Relaxed surfaces of LiNb7O12 (P21/c)

Miller indices refer to the conventional cell with roughly a = 10.9 Å, b = 9.6 Å, c = 10.4 Å, beta = 104.8°. A slab's termination, or an adsorbate's site, needn't be the most stable one. Unless it was free, the lattice is the bulk crystal's, which may come from another functional.

A (010) slab with C added as an adsorbate (1 C, 4 Li, 28 Nb and 48 O atoms, net moment 2 μB), relaxed in RPBE with the first 54 atoms held:
81
Lattice="10.3409 0 0 -2.6612 10.4739 0 0 0 24.4251" pbc="T T F"
O 9.532 1.525 6.225
O 1.729 3.032 6.208
O -0.947 4.424 6.241
O 6.769 6.095 6.216
O -1.038 7.494 6.251
O -0.396 10.443 6.348
O 6.869 8.804 6.364
Nb 8.445 5.963 7.003
Nb -1.834 9.069 7.123
Nb 0.882 1.631 7.247
Nb 8.769 2.816 7.424
Nb 0.876 4.326 7.423
Nb 5.887 7.419 7.552
Nb 0.818 10.467 7.877
Li 4.374 4.271 7.986
O 2.678 10.452 8.212
O 2.608 4.471 8.499
O 7.804 4.505 8.511
O -0.124 5.95 8.483
O 5.037 5.941 8.498
O -2.559 10.44 8.517
O 7.747 1.395 8.581
O 2.783 1.539 8.588
O 4.998 8.944 8.632
O 0.036 8.955 8.59
Li 3.32 6.089 9.276
Nb 6.818 0.025 9.573
Nb 1.822 3.009 9.724
Nb -0.689 4.287 9.745
Nb 6.847 6.04 9.7
Nb -0.964 7.573 9.7
Nb 9.594 1.462 9.833
Nb 6.869 8.84 9.751
O 8.656 5.964 10.795
O 5.86 10.413 10.757
O 0.953 1.383 10.929
O 8.717 2.901 10.921
O 0.971 4.422 10.921
O 6.02 7.445 10.929
O -1.748 8.989 10.926
O 6.124 1.383 10.996
O 3.546 2.901 11.004
O 6.141 4.422 11.004
O 0.85 7.445 10.996
O 3.423 8.989 10.999
O 3.486 5.964 11.13
O 0.689 10.413 11.168
Nb 4.423 1.462 12.092
Nb 6.992 3.009 12.201
Nb 4.481 4.287 12.181
Nb 1.677 6.04 12.225
Nb 4.206 7.573 12.225
Nb 1.698 8.84 12.174
Nb 1.648 0.025 12.352
Li 8.524 6.044 12.613
O 2.534 1.416 13.331
O -0.123 8.962 13.292
O 7.912 1.528 13.391
O 2.635 4.528 13.407
O 7.792 4.476 13.449
O -0.082 5.976 13.423
O 5.067 8.941 13.44
O 2.583 10.413 13.425
O 5.01 5.966 13.453
O -2.532 10.304 13.566
Nb 8.643 0.01 14.131
Li -0.791 4.383 14.091
Nb 0.788 7.495 14.407
Nb 3.535 2.824 14.466
Nb 6.059 4.355 14.491
Nb 5.972 1.58 14.694
Nb 3.392 9.105 14.903
Nb 3.267 5.961 15.021
O 1.676 8.808 15.638
O 4.27 1.559 15.683
O 6.778 3.044 15.716
O 4.206 4.397 15.677
O 1.575 6.063 15.742
O 4.144 7.434 15.755
C 4.641 10.393 15.887
O 8.515 0.429 16.121

A (010) slab with C added as an adsorbate (1 C, 4 Li, 28 Nb and 48 O atoms), relaxed in RPBE with the first 54 atoms held:
81
Lattice="10.3409 0 0 -2.6612 10.4739 0 0 0 24.4251" pbc="T T F"
O 9.532 1.525 6.225
O 1.729 3.032 6.208
O -0.947 4.424 6.241
O 6.769 6.095 6.216
O -1.038 7.494 6.251
O -0.396 10.443 6.348
O 6.869 8.804 6.364
Nb 8.445 5.963 7.003
Nb -1.834 9.069 7.123
Nb 0.882 1.631 7.247
Nb 8.769 2.816 7.424
Nb 0.876 4.326 7.423
Nb 5.887 7.419 7.552
Nb 0.818 10.467 7.877
Li 4.374 4.271 7.986
O 2.678 10.452 8.212
O 2.608 4.471 8.499
O 7.804 4.505 8.511
O -0.124 5.95 8.483
O 5.037 5.941 8.498
O -2.559 10.44 8.517
O 7.747 1.395 8.581
O 2.783 1.539 8.588
O 4.998 8.944 8.632
O 0.036 8.955 8.59
Li 3.32 6.089 9.276
Nb 6.818 0.025 9.573
Nb 1.822 3.009 9.724
Nb -0.689 4.287 9.745
Nb 6.847 6.04 9.7
Nb -0.964 7.573 9.7
Nb 9.594 1.462 9.833
Nb 6.869 8.84 9.751
O 8.656 5.964 10.795
O 5.86 10.413 10.757
O 0.953 1.383 10.929
O 8.717 2.901 10.921
O 0.971 4.422 10.921
O 6.02 7.445 10.929
O -1.748 8.989 10.926
O 6.124 1.383 10.996
O 3.546 2.901 11.004
O 6.141 4.422 11.004
O 0.85 7.445 10.996
O 3.423 8.989 10.999
O 3.486 5.964 11.13
O 0.689 10.413 11.168
Nb 4.423 1.462 12.092
Nb 6.992 3.009 12.201
Nb 4.481 4.287 12.181
Nb 1.677 6.04 12.225
Nb 4.206 7.573 12.225
Nb 1.698 8.84 12.174
Nb 1.648 0.025 12.352
Li 8.444 6.024 12.598
O 7.899 1.473 13.263
O -0.149 5.941 13.347
O 5.265 8.916 13.336
O -0.17 8.978 13.293
O 2.64 1.397 13.359
O 7.783 4.414 13.394
O 2.658 4.515 13.417
O 5.038 5.996 13.422
O 2.585 10.455 13.403
O 0.167 0.044 13.689
Li -0.781 4.301 13.969
Nb 5.97 10.442 14.042
Nb 0.739 7.385 14.367
Nb 6.132 1.659 14.648
Nb 3.567 2.701 14.639
Nb 6.06 4.404 14.604
Nb 3.184 9.101 14.844
Nb 3.298 5.963 14.918
O 7.072 2.989 15.643
O 4.742 10.456 15.553
O 4.39 1.413 15.709
O 1.509 6.191 15.677
O 4.056 7.529 15.671
O 1.594 8.912 15.653
C 4.496 4.388 15.852
O 3.264 4.202 16.27

A (010) slab (4 Li, 28 Nb and 48 O atoms), relaxed in RPBE with the first 54 atoms held:
80
Lattice="10.3409 0 0 -2.6612 10.4739 0 0 0 24.4251" pbc="T T F"
O 9.532 1.525 6.225
O 1.729 3.032 6.208
O -0.947 4.424 6.241
O 6.769 6.095 6.216
O -1.038 7.494 6.251
O -0.396 10.443 6.348
O 6.869 8.804 6.364
Nb 8.445 5.963 7.003
Nb -1.834 9.069 7.123
Nb 0.882 1.631 7.247
Nb 8.769 2.816 7.424
Nb 0.876 4.326 7.423
Nb 5.887 7.419 7.552
Nb 0.818 10.467 7.877
Li 4.374 4.271 7.986
O 2.678 10.452 8.212
O 2.608 4.471 8.499
O 7.804 4.505 8.511
O -0.124 5.95 8.483
O 5.037 5.941 8.498
O -2.559 10.44 8.517
O 7.747 1.395 8.581
O 2.783 1.539 8.588
O 4.998 8.944 8.632
O 0.036 8.955 8.59
Li 3.32 6.089 9.276
Nb 6.818 0.025 9.573
Nb 1.822 3.009 9.724
Nb -0.689 4.287 9.745
Nb 6.847 6.04 9.7
Nb -0.964 7.573 9.7
Nb 9.594 1.462 9.833
Nb 6.869 8.84 9.751
O 8.656 5.964 10.795
O 5.86 10.413 10.757
O 0.953 1.383 10.929
O 8.717 2.901 10.921
O 0.971 4.422 10.921
O 6.02 7.445 10.929
O -1.748 8.989 10.926
O 6.124 1.383 10.996
O 3.546 2.901 11.004
O 6.141 4.422 11.004
O 0.85 7.445 10.996
O 3.423 8.989 10.999
O 3.486 5.964 11.13
O 0.689 10.413 11.168
Nb 4.423 1.462 12.092
Nb 6.992 3.009 12.201
Nb 4.481 4.287 12.181
Nb 1.677 6.04 12.225
Nb 4.206 7.573 12.225
Nb 1.698 8.84 12.174
Nb 1.648 0.025 12.352
Li 8.567 6.05 12.62
O 2.576 1.402 13.339
O -0.138 8.952 13.296
O 5.209 0 13.383
O 7.869 1.54 13.43
O 2.645 4.516 13.43
O 7.794 4.491 13.437
O -0.025 5.944 13.407
O 4.979 5.96 13.469
O 5.114 8.886 13.509
O -2.499 10.405 13.546
Li -0.77 4.348 14.031
Nb 6.008 10.44 14.123
Nb 3.585 2.811 14.482
Nb 6.072 4.328 14.493
Nb 0.788 7.552 14.455
Nb 6.033 1.634 14.747
Nb 3.108 9.026 14.69
Nb 3.305 5.947 15.01
O 4.339 1.542 15.724
O 4.258 4.398 15.702
O 1.581 6.076 15.667
O 4.039 7.527 15.673
O 1.529 8.898 15.738
O 6.853 3.047 15.754
O 8.413 0.04 15.861

A (011) slab (8 Li, 56 Nb and 96 O atoms), relaxed in r2SCAN with the first 62 atoms held:
160
Lattice="10.6971 0 0 2.4754 13.7571 0 0 0 28.527" pbc="T T F"
Nb 1.199 0.449 11.704
O 8.377 5.599 11.652
O 5.769 8.954 11.73
O 4.531 2.104 11.759
O 3.174 12.171 11.931
Nb 7.864 3.65 11.989
Nb 4.269 10.465 11.954
O 11.1 5.081 12.183
O 8.692 8.331 12.265
Nb 7.504 10.054 12.305
O 6.107 11.584 12.327
O 7.454 1.546 12.361
Nb 9.824 6.755 12.418
Nb 10.849 3.038 12.486
O 3.352 4.479 12.545
O 11.497 7.803 12.744
O 10.259 1.047 12.87
O 9.057 11.199 12.915
Nb 2.846 2.484 12.986
O 6.285 4.061 13.117
O 2.409 0.499 13.297
O 3.647 7.356 13.275
Nb 2.437 8.946 13.386
O 11.78 10.648 13.412
Li 6.304 12.962 13.549
O 9.098 3.299 13.619
Nb 8.586 1.332 13.93
O 3.991 10.117 13.931
Li 3.155 5.647 13.969
O 1.285 3.01 14.145
O 9.459 6.351 14.263
O 10.697 13.229 14.264
O 6.937 9.692 14.382
O 4.231 2.584 14.596
Li 5.066 7.055 14.558
Nb 10.333 11.37 14.597
O 9.82 9.403 14.909
Li 4.393 13.497 14.978
O 7.139 2.053 15.115
Nb 5.785 3.756 15.141
O 5.812 12.203 15.23
O 4.575 5.346 15.252
O 1.936 8.641 15.41
Nb 5.376 10.218 15.541
O 9.862 1.503 15.612
O 8.66 11.655 15.657
O 7.422 4.898 15.783
O 4.87 8.223 15.982
Nb 8.07 9.664 16.041
Nb 9.095 5.947 16.109
O 2.114 1.117 16.2
Nb 0.718 2.647 16.222
O 11.465 11.156 16.166
O 10.227 4.37 16.262
O 7.819 7.62 16.344
Nb 11.055 9.051 16.538
O 5.048 0.531 16.596
Nb 3.953 2.237 16.573
O 2.453 3.747 16.797
O 3.691 10.598 16.768
Nb 7.023 12.253 16.823
O 10.542 7.103 16.875
O 11.824 13.472 7.427
O 6.904 2.948 7.564
O 9.939 2.899 7.752
O 6.828 9.857 7.862
Nb 10.251 4.701 8.012
Nb 8.378 10.933 8.043
Li 5.943 0.274 8.283
O 5.689 5.507 8.398
O 9.432 9.349 8.35
Li 4.275 6.648 8.518
O 7.247 12.446 8.472
O 1.962 2.084 8.585
O 8.605 5.156 8.717
Nb 5.464 3.561 8.75
O 1.831 8.65 8.827
O 9.827 12.003 8.946
O 4.883 1.561 9.125
Nb 8.074 2.984 9.067
Nb 11.614 13.173 9.1
O 0.917 4.639 9.266
O 4.615 8.268 9.308
O 7.717 0.954 9.416
Nb 3.17 9.816 9.396
O 12.649 11.517 9.425
Nb 11.094 2.388 9.613
O 7.495 7.659 9.705
Nb 6.373 9.326 9.662
O 3.685 3.944 9.909
O 4.94 10.906 9.893
O 10.569 0.487 9.988
Nb 6.965 5.579 9.959
Nb 9.12 8.755 10.136
Nb 3.048 1.889 10.197
Nb 6.607 12.098 10.342
O 10.332 7.185 10.461
O 5.284 13.662 10.567
Nb 6.254 1.62 10.707
O 2.582 6.581 10.712
O 9.482 3.054 10.778
Nb 12.167 8.319 10.82
O 10.707 9.918 10.83
Nb 9.357 11.645 10.94
Nb 1.993 4.543 11.041
O 8.189 13.249 10.956
O 5.424 6.116 11.15
Nb 4.079 7.768 11.345
O 11.013 12.668 11.317
Nb 5.176 4.151 11.463
Nb 12.289 11.081 11.49
Nb 6.598 1.7 17.013
Nb 3.046 8.54 17.066
O 10.353 13.692 17.105
Nb 4.112 4.937 17.17
O 2.782 6.557 17.321
Nb 6.238 8.166 17.494
Nb 9.642 1.076 17.598
O 2.535 13.208 17.551
O 8.259 2.784 17.718
Nb 6.799 4.41 17.742
O 5.624 6.078 17.843
O 9.425 9.625 17.755
Nb 1.997 11.074 17.893
O 5.45 12.737 17.99
O 8.592 5.563 18.101
Nb 1.629 0.638 18.159
Nb 5.199 10.708 18.244
Nb 9.72 3.99 18.448
O 3.31 1.813 18.618
Nb 11.961 7.087 18.571
O 4.536 8.702 18.617
O 8.373 12.18 18.638
O 11.447 4.912 18.822
Nb 7.775 10.249 18.947
Nb 9.951 13.292 18.885
O 6.308 1.136 19.087
Nb 5.141 2.852 19.14
Nb 1.952 3.37 19.057
O 11.035 11.647 19.082
O 3.691 4.388 19.274
O 7.299 8.107 19.254
O 3.411 11.062 19.424
Nb 10.842 9.609 19.471
O 9.032 0.541 19.624
O 6.493 4.018 19.708
O 10.326 7.511 19.761
Nb 2.764 9.093 19.795
Li 4.09 6.071 20.001
O 6.23 10.795 19.962
O 1.28 0.056 20.144
O 9.662 3.196 20.09
O 2.581 7.122 20.083
Nb 10.766 1.487 20.264
Li 4.596 12.15 20.459
Nb 8.638 7.879 20.614
O 9 9.78 20.671
O 1.475 2.853 20.776
O 11.997 9.642 20.974
O 8.179 7.129 22.093

A (010) slab (8 Li, 56 Nb and 96 O atoms), relaxed in r2SCAN with the first 94 atoms held:
160
Lattice="10.2169 0 0 -2.5917 10.3784 0 0 0 33.8691" pbc="T T F"
O 8.584 5.887 12.014
O 5.838 10.304 11.969
O 0.969 1.358 12.146
O 8.619 2.872 12.135
O 5.98 7.368 12.148
O 6.077 1.358 12.184
O 3.51 2.872 12.194
O 0.985 4.36 12.152
O 6.093 4.36 12.177
O 0.872 7.368 12.182
O -1.682 8.915 12.17
O 3.426 8.915 12.16
O 3.476 5.887 12.316
O 0.73 10.304 12.361
Nb 4.364 1.459 13.292
Nb 6.922 2.964 13.383
Nb 4.453 4.237 13.361
Nb 1.662 5.956 13.382
Nb 4.192 7.505 13.393
Nb 1.733 8.751 13.358
Nb 1.613 0.027 13.5
Li 8.396 6.043 13.85
O 0 0 14.55
O 5.108 0 14.55
O 2.543 1.426 14.483
O 2.63 4.461 14.53
O -0.04 5.981 14.534
O -0.06 8.911 14.462
O 7.685 1.468 14.638
O 7.666 4.398 14.565
O 4.995 5.917 14.57
O 5.082 8.952 14.617
Li -0.771 4.335 15.25
Nb 6.013 10.351 15.599
Nb 5.892 1.627 15.741
Nb 3.433 2.873 15.706
Nb 5.963 4.422 15.718
Nb 3.172 6.142 15.738
Nb 0.703 7.414 15.717
Nb 3.261 8.92 15.808
O 6.895 0.074 16.739
O 4.149 4.491 16.783
O 4.199 1.464 16.94
O 9.307 1.464 16.929
O 6.753 3.011 16.917
O 1.532 6.019 16.922
O 6.64 6.019 16.947
O 4.115 7.506 16.905
O 1.548 9.02 16.916
O 1.645 3.011 16.952
O -0.993 7.506 16.964
O 6.656 9.02 16.953
O 1.787 0.074 17.131
O -0.959 4.491 17.086
Nb 0.783 1.627 18.128
Nb 8.28 6.142 18.131
Nb -1.848 8.92 18.061
Nb 8.541 2.873 18.163
Nb 0.855 4.422 18.151
Nb 5.812 7.414 18.152
Nb 0.904 10.351 18.27
Li 4.338 4.335 18.619
O 2.577 1.468 19.231
O 0 0 19.319
O 5.109 0 19.319
O 2.557 4.398 19.304
O 7.739 4.461 19.339
O -0.113 5.917 19.299
O 5.068 5.981 19.335
O -0.027 8.952 19.252
O 7.652 1.426 19.386
O 5.048 8.911 19.407
Li 3.287 6.043 20.019
Nb 6.721 0.027 20.369
Nb 1.813 2.964 20.486
Nb -0.655 4.237 20.508
Nb 6.771 5.956 20.488
Nb -0.916 7.505 20.476
Nb 6.842 8.751 20.511
Nb 9.473 1.459 20.577
O 5.838 10.304 21.508
O 8.584 5.887 21.553
O 0.969 1.358 21.686
O 6.077 1.358 21.723
O 3.51 2.872 21.734
O 8.619 2.872 21.675
O 0.985 4.36 21.692
O 6.093 4.36 21.717
O 0.872 7.368 21.721
O 5.98 7.368 21.687
O -1.682 8.915 21.71
O 3.426 8.915 21.699
O 3.476 5.887 21.855
O 0.73 10.304 21.9
O 9.509 1.484 7.475
O 1.776 3.016 7.487
O -0.868 4.372 7.499
O 6.733 6.053 7.462
O -0.96 7.413 7.528
O 6.845 8.714 7.682
O -0.251 10.332 7.725
Nb 8.397 5.883 8.229
Nb -1.726 8.981 8.369
Nb 0.946 1.616 8.513
Nb 8.711 2.761 8.646
Nb 0.944 4.28 8.69
Nb 5.839 7.294 8.804
Nb 0.888 10.336 9.291
O 2.717 10.323 9.527
O 7.742 4.439 9.717
O -0.116 5.875 9.714
O -2.435 10.32 9.749
O 7.725 1.372 9.822
O 2.592 4.419 9.828
O 4.985 5.891 9.814
O 2.768 1.529 9.893
O 0.055 8.795 9.856
O 5.047 8.862 9.873
Li 4.421 4.084 10.097
Li 3.19 6.084 10.504
Nb 6.84 0.004 10.898
Nb 6.831 5.945 10.871
Nb -0.973 7.412 10.931
Nb 9.541 1.487 10.958
Nb 1.728 2.954 10.992
Nb -0.687 4.239 10.988
Nb 6.868 8.746 10.984
Nb 4.432 1.487 22.911
Nb 6.837 2.954 22.877
Nb 4.421 4.239 22.881
Nb 4.136 7.412 22.938
Nb 1.759 8.746 22.885
Nb 1.731 0.004 22.972
Nb 1.722 5.945 22.999
Li 8.298 6.084 23.365
Li -0.687 4.084 23.772
O 2.617 1.372 24.047
O 7.876 1.529 23.976
O 7.701 4.419 24.041
O 5.163 8.795 24.013
O -0.061 8.862 23.996
O -0.124 5.891 24.056
O 2.674 10.32 24.12
O 2.633 4.439 24.152
O 4.992 5.875 24.155
O -2.391 10.323 24.342
Nb 5.996 10.336 24.578
Nb 0.73 7.294 25.065
Nb 3.603 2.761 25.223
Nb 6.053 4.28 25.179
Nb 6.054 1.616 25.357
Nb 3.383 8.981 25.5
Nb 3.289 5.883 25.64
O 4.857 10.332 26.144
O 1.736 8.714 26.187
O 4.149 7.413 26.341
O 4.401 1.484 26.394
O 6.885 3.016 26.382
O 4.241 4.372 26.37
O 1.625 6.053 26.407

A (011) slab (8 Li, 56 Nb and 96 O atoms), relaxed in r2SCAN with the first 59 atoms held:
160
Lattice="10.6971 0 0 2.4754 13.7571 0 0 0 28.4086" pbc="T T F"
Nb 1.199 0.449 11.704
O 8.377 5.599 11.652
O 5.769 8.954 11.73
O 4.531 2.104 11.759
O 3.174 12.171 11.931
Nb 7.864 3.65 11.989
Nb 4.269 10.465 11.954
O 11.1 5.081 12.183
O 8.692 8.331 12.265
Nb 7.504 10.054 12.305
O 6.107 11.584 12.327
O 7.454 1.546 12.361
Nb 9.824 6.755 12.418
Nb 10.849 3.038 12.486
O 3.352 4.479 12.545
O 11.497 7.803 12.744
O 10.259 1.047 12.87
O 9.057 11.199 12.915
Nb 2.846 2.484 12.986
O 6.285 4.061 13.117
O 2.409 0.499 13.297
O 3.647 7.356 13.275
Nb 2.437 8.946 13.386
O 11.78 10.648 13.412
Li 6.304 12.962 13.549
O 9.098 3.299 13.619
Nb 8.586 1.332 13.93
O 3.991 10.117 13.931
Li 3.155 5.647 13.969
O 1.285 3.01 14.145
O 9.459 6.351 14.263
O 10.697 13.229 14.264
O 6.937 9.692 14.382
O 4.231 2.584 14.596
Li 5.066 7.055 14.558
Nb 10.333 11.37 14.597
O 9.82 9.403 14.909
Li 4.393 13.497 14.978
O 7.139 2.053 15.115
Nb 5.785 3.756 15.141
O 5.812 12.203 15.23
O 4.575 5.346 15.252
O 1.936 8.641 15.41
Nb 5.376 10.218 15.541
O 9.862 1.503 15.612
O 8.66 11.655 15.657
O 7.422 4.898 15.783
O 4.87 8.223 15.982
Nb 8.07 9.664 16.041
Nb 9.095 5.947 16.109
O 2.114 1.117 16.2
Nb 0.718 2.647 16.222
O 11.465 11.156 16.166
O 10.227 4.37 16.262
O 7.819 7.62 16.344
Nb 11.055 9.051 16.538
O 5.048 0.531 16.596
Nb 3.953 2.237 16.573
O 3.691 10.598 16.768
O 10.768 5.531 6.439
O 11.737 13.525 7.439
O 6.816 2.871 7.633
Li 6.351 0.987 7.915
O 9.855 2.95 7.914
Nb 10.28 4.847 7.937
O 6.848 9.891 7.89
Nb 8.354 11.071 8.077
O 5.602 5.559 8.4
Li 4.205 6.743 8.398
O 9.393 9.423 8.385
O 7.187 12.498 8.478
O 1.968 2.073 8.596
Nb 5.398 3.654 8.712
O 8.557 5.193 8.731
O 1.83 8.671 8.833
O 9.846 12.038 8.971
O 4.916 1.586 9.118
Nb 8.065 3.126 9.146
Nb 11.611 13.201 9.119
O 0.908 4.612 9.3
O 4.606 8.287 9.304
O 7.731 1.034 9.436
Nb 3.163 9.841 9.4
O 12.656 11.547 9.422
Nb 11.097 2.426 9.553
Nb 6.358 9.331 9.64
O 7.505 7.677 9.689
O 3.679 3.954 9.913
O 4.946 10.915 9.901
O 10.572 0.528 9.975
Nb 6.972 5.607 9.963
Nb 9.143 8.754 10.114
Nb 3.068 1.887 10.21
Nb 6.623 12.099 10.353
O 10.334 7.187 10.455
O 5.292 13.678 10.577
Nb 6.238 1.589 10.703
O 2.571 6.587 10.71
O 9.503 3.057 10.78
Nb 12.166 8.326 10.82
O 10.702 9.929 10.838
Nb 9.352 11.663 10.943
Nb 1.978 4.551 11.036
O 8.181 13.271 11.025
O 5.423 6.113 11.163
Nb 4.076 7.77 11.341
O 11.023 12.699 11.303
Nb 5.185 4.14 11.448
Nb 12.28 11.092 11.49
O 2.467 3.75 16.795
Nb 7.002 12.199 16.812
O 10.525 7.086 16.888
Nb 6.589 1.69 17.005
Nb 3.042 8.547 17.06
O 10.345 13.687 17.105
Nb 4.115 4.922 17.156
O 2.783 6.563 17.334
Nb 6.215 8.172 17.478
Nb 9.639 1.07 17.593
O 2.538 13.205 17.552
O 8.251 2.776 17.718
Nb 6.797 4.408 17.741
O 9.411 9.624 17.756
O 5.601 6.079 17.874
Nb 1.996 11.073 17.888
O 5.422 12.712 18.005
O 8.589 5.556 18.104
Nb 1.633 0.638 18.159
Nb 5.181 10.696 18.274
Nb 9.717 3.976 18.438
Nb 11.953 7.09 18.545
O 3.305 1.822 18.625
O 4.513 8.676 18.64
O 8.369 12.174 18.655
O 11.448 4.914 18.814
Nb 9.936 13.307 18.887
Nb 7.776 10.267 18.952
O 6.301 1.141 19.095
Nb 5.137 2.865 19.139
Nb 1.966 3.394 19.073
O 11.033 11.649 19.081
O 3.7 4.409 19.267
O 7.275 8.063 19.297
O 3.385 11.058 19.447
Nb 10.805 9.643 19.459
O 9.027 0.539 19.621
O 6.503 4.022 19.712
Li 4.149 6.224 19.708
O 10.291 7.478 19.779
Nb 2.728 9.094 19.795
O 6.219 10.744 19.994
O 9.664 3.208 20.094
O 2.553 7.124 20.082
O 1.28 0.06 20.156
Nb 10.764 1.489 20.245
Li 4.581 12.161 20.446
Nb 8.666 7.968 20.521
O 1.477 2.862 20.777
O 8.967 9.767 20.83
O 11.952 9.608 20.978

A (111) slab (8 Li, 56 Nb and 96 O atoms), relaxed in r2SCAN with the first 68 atoms held:
160
Lattice="13.978 0 0 4.6158 13.5691 0 0 0 27.1822" pbc="T T F"
O 14.353 2.309 11.35
Nb 7.539 9.8 11.31
Nb 7.186 0.32 11.387
O 9.495 4.099 11.387
Nb 9.548 2 11.468
O 11.584 11.89 11.595
O 11.604 1.946 11.787
Nb 9.358 7.752 11.767
O 13.592 9.636 11.899
Nb 13.591 11.821 11.868
O 8.759 11.417 12
O 15.721 11.398 12.022
Nb 15.937 13.519 11.968
O 18.094 13.214 12.117
Nb 15.645 9.288 12.206
Nb 3.721 1.489 12.336
Nb 13.025 3.403 12.371
O 15.404 7.296 12.38
O 3.698 9.063 12.434
O 10.708 9.078 12.417
O 6.111 11 12.447
O 3.285 4.985 12.723
Nb 0.933 0.878 12.8
O 7.929 8.616 12.907
Li 12.477 8.57 12.924
O 7.478 4.59 13.133
O 14.376 4.527 13.208
O 5.118 2.641 13.348
O 9.747 6.348 13.29
Nb 7.37 12.43 13.261
Nb 9.622 4.375 13.439
O 6.984 0.613 13.533
Li 4.72 10.338 13.475
O 2.318 2.34 13.591
O 9.307 2.34 13.591
O 11.63 4.067 13.649
Nb 8.993 0.304 13.743
Li 4.533 7.911 13.707
O 13.497 2.038 13.834
Nb 15.861 5.818 13.921
O 13.484 11.9 13.892
O 11.137 0.09 14.049
O 4.239 0.153 13.974
O 15.301 9.633 14.275
Li 10.754 9.679 14.258
Nb 3.704 3.801 14.382
O 5.968 13.264 14.459
O 3.142 7.248 14.735
O 5.554 9.185 14.748
Nb 5.59 1.276 14.812
Nb 14.894 3.19 14.846
O 12.522 9.171 14.765
O 7.827 10.952 14.802
Nb 7.586 8.96 14.976
O 5.137 5.034 15.065
Nb 7.293 4.729 15.214
O 14.471 6.832 15.182
O 7.51 6.851 15.16
Nb 9.64 6.428 15.314
O 9.638 8.612 15.283
O 7.011 2.734 15.395
Nb 13.873 10.496 15.415
O 11.646 6.358 15.587
Nb 9.067 2.679 15.714
O 9.12 0.58 15.795
O 4.262 2.371 15.833
Nb 11.429 4.359 15.795
Nb 15.692 8.448 15.872
O 9.908 9.451 7.535
Nb 16.28 8.815 7.902
O 7.009 9.053 7.965
O 14.235 9.061 8.05
O 16.273 10.75 8.04
O 11.798 6.531 8.172
O 8.973 6.895 8.411
O 15.827 7.03 8.398
O 4.085 8.633 8.445
Nb 10.419 8.042 8.591
Li 10.506 13.243 8.625
Nb 8.376 10.215 8.657
O 3.326 0.58 8.989
O 7.46 0.135 9.409
Nb 7.509 7.832 9.398
O 9.689 11.752 9.388
O 0.457 0.214 9.526
O 9.876 1.846 9.539
Li 12.747 1.03 9.694
O 11.645 9.367 9.719
Nb 14.04 13.549 9.733
Nb 13.815 9.331 9.827
O 7.02 11.322 9.85
O 14.021 11.39 9.81
Nb 12.27 6.029 9.888
Nb 16.187 11.051 9.903
O 16.179 13.163 9.965
Nb 1.948 1.372 10.058
O 2.024 4.992 10.166
Nb 15.781 7.09 10.311
O 13.648 7.199 10.259
O 4.182 10.9 10.291
Nb 3.993 8.87 10.433
Nb 8.252 12.918 10.541
O 5.665 4.591 10.592
O 6.074 8.59 10.632
O 12.604 4.356 10.705
O 3.836 6.775 10.655
O 10.841 6.848 10.665
O 3.34 2.831 10.831
Nb 10.313 10.332 10.829
Nb 3.7 4.794 10.889
O 7.972 6.29 10.899
Nb 5.521 12.378 10.908
O 7.491 2.45 11.227
O 5.099 0.547 11.271
Nb 7.465 4.435 11.296
Nb 11.127 0.334 15.879
O 13.525 4.129 15.917
O 11.171 2.255 15.983
O 12.126 11.337 16.202
O 5.351 11.471 16.175
O 1.362 1.798 16.277
Nb 3.722 5.867 16.281
Nb 12.985 7.91 16.279
Nb 5.461 13.402 16.322
O 6.038 0.38 16.5
O 17.191 9.665 16.537
O 15.233 12.111 16.514
O 12.945 0.088 16.65
Nb 14.984 5.321 16.675
Nb 5.291 9.376 16.655
Nb 7.415 11.147 16.778
O 5.025 7.39 16.894
Nb 2.698 3.28 17.114
O 7.054 5.048 17.221
Nb 7.025 7.216 17.244
O 9.451 11.194 17.179
Nb 10.993 12.26 17.25
Nb 9.28 8.963 17.288
Nb 9.167 4.712 17.444
O 9.16 6.879 17.355
O 16.212 6.942 17.357
O 11.471 8.757 17.39
O 6.945 13.094 17.408
Li 5.868 3.642 17.487
O 8.773 2.821 17.636
O 4.177 4.452 17.645
Nb 15.814 10.52 17.62
O 11.132 4.559 17.776
O 13.574 6.496 17.841
O 15.31 4.068 18.195
Nb 12.709 9.976 18.237
O 6.098 10.427 18.252
Nb 14.772 8.074 18.463
Li 12.6 5.149 18.623
O 11.89 11.83 18.81
Nb 7.29 9.116 19.133
O 6.908 7.279 19.235
O 16.02 9.525 19.199
O 9.16 9.19 19.292
O 13.295 8.872 19.584
